Relaxed crystal structures

Y4ZrN5 (I4/m), relaxed in r2SCAN+rVV10:
{"group": "I4/m", "cell": {"a": 7.6, "c": 4.813}, "sites": [["Y", "8h", 0.2007, 0.3998, 0], ["Zr", "2a", 0, 0, 0], ["N", "2b", 0, 0, 0.5], ["N", "8h", 0.0953, 0.713, 0]]}

YHf2N3 (P-3m1), relaxed in r2SCAN+rVV10:
{"group": "P-3m1", "cell": {"a": 3.254, "c": 8.072}, "sites": [["Y", "1a", 0, 0, 0], ["Hf", "2d", "1/3", "2/3", 0.338], ["N", "1b", 0, 0, 0.5], ["N", "2d", "1/3", "2/3", 0.8123]]}

Dy3ZrN4 (Cmmm), relaxed in r2SCAN+rVV10:
{"group": "Cmmm", "cell": {"a": 6.781, "b": 9.555, "c": 3.377}, "sites": [["Dy", "2a", 0, 0, 0], ["Dy", "4f", 0.25, 0.25, 0.5], ["Zr", "2b", 0.5, 0, 0], ["N", "4h", 0.2632, 0, 0.5], ["N", "4i", 0, 0.2584, 0]]}

Hf6Zr3N (R-3m), relaxed in r2SCAN+rVV10:
{"group": "R-3m", "cell": {"a": 9.66, "c": 15.309}, "sites": [["Hf", "18h", 0.1094, 0.2188, 0.0819], ["Hf", "18h", 0.1092, 0.2184, 0.4176], ["Zr", "18h", 0.2224, 0.1112, 0.2501], ["N", "3a", 0, 0, 0], ["N", "3b", 0, 0, 0.5]]}

Sc2ZrN3 (P2/m), relaxed in r2SCAN+rVV10:
{"group": "P2/m", "cell": {"a": 6.385, "b": 4.517, "c": 10.093, "beta": 108.39}, "sites": [["Sc", "1a", 0, 0, 0], ["Sc", "1f", 0, 0.5, 0.5], ["Sc", "2m", 0.1666, 0, 0.3335], ["Sc", "2m", 0.3312, 0, 0.6645], ["Sc", "2n", 0.3329, 0.5, 0.168], ["Zr", "1d", 0.5, 0, 0], ["Zr", "1h", 0.5, 0.5, 0.5], ["Zr", "2n", 0.1646, 0.5, 0.8323], ["N", "1b", 0, 0.5, 0], ["N", "1c", 0, 0, 0.5], ["N", "1e", 0.5, 0.5, 0], ["N", "1g", 0.5, 0, 0.5], ["N", "2m", 0.1651, 0, 0.8325], ["N", "2m", 0.3341, 0, 0.166], ["N", "2n", 0.1674, 0.5, 0.3338], ["N", "2n", 0.3332, 0.5, 0.6664]]}
